Relaxed structures: Y2SSe2

Films of Y2SSe2 with (11-20) faces were cut to different thicknesses. Each has the bulk's composition, and bare surfaces. Indices refer to the conventional cell of the ordered crystal (P-6m2). The in-plane lattice was held at the bulk's, and all atoms relaxed.

The (11-20) surface of Y2SSe2 (P-6m2), 4.4 Å film, relaxed in PBE (GPAW):
10
Lattice="9.0517 0 0 0 7.5698 0 0 0 15.1881" pbc="T T F"
S 4.526 3.612 6.106
Se 1.767 6.725 6.664
Se 7.284 6.725 6.664
Y 4.526 6.031 6.937
Y 0 4.662 7.173
Y 0 0.877 8.015
Y 4.526 2.246 8.251
Se 1.767 2.94 8.524
Se 7.284 2.94 8.524
S 4.526 7.397 9.082

The (11-20) surface of Y2SSe2 (P-6m2), 6.6 Å film, relaxed in PBE (GPAW):
15
Lattice="9.0517 0 0 0 7.5698 0 0 0 17.3762" pbc="T T F"
S 4.526 3.664 6.382
Y 4.526 6.148 6.523
Se 1.713 6.519 6.654
Se 7.339 6.519 6.654
Y 0 1.062 6.845
Y 4.526 2.517 8.688
Se 1.618 2.58 8.688
Se 7.433 2.58 8.688
Y 0 5.147 8.688
S 4.526 7.481 8.688
Y 0 1.062 10.532
Se 1.713 6.519 10.722
Se 7.339 6.519 10.722
Y 4.526 6.148 10.853
S 4.526 3.664 10.994

The (11-20) surface of Y2SSe2 (P-6m2), 8.8 Å film, relaxed in PBE (GPAW):
20
Lattice="9.0517 0 0 0 7.5698 0 0 0 19.5643" pbc="T T F"
S 4.526 3.654 6.199
Y 4.526 6.116 6.666
Se 1.735 6.528 6.725
Se 7.317 6.528 6.725
Y 0 1.07 7.031
Y 4.526 2.472 8.461
Y 0 5.106 8.608
Se 1.629 2.595 8.768
Se 7.423 2.595 8.768
S 4.526 7.494 8.855
S 4.526 3.709 10.709
Se 1.629 6.379 10.796
Se 7.423 6.379 10.796
Y 0 1.321 10.956
Y 4.526 6.257 11.104
Y 0 4.855 12.533
Se 1.735 2.743 12.84
Se 7.317 2.743 12.84
Y 4.526 2.331 12.898
S 4.526 7.439 13.365
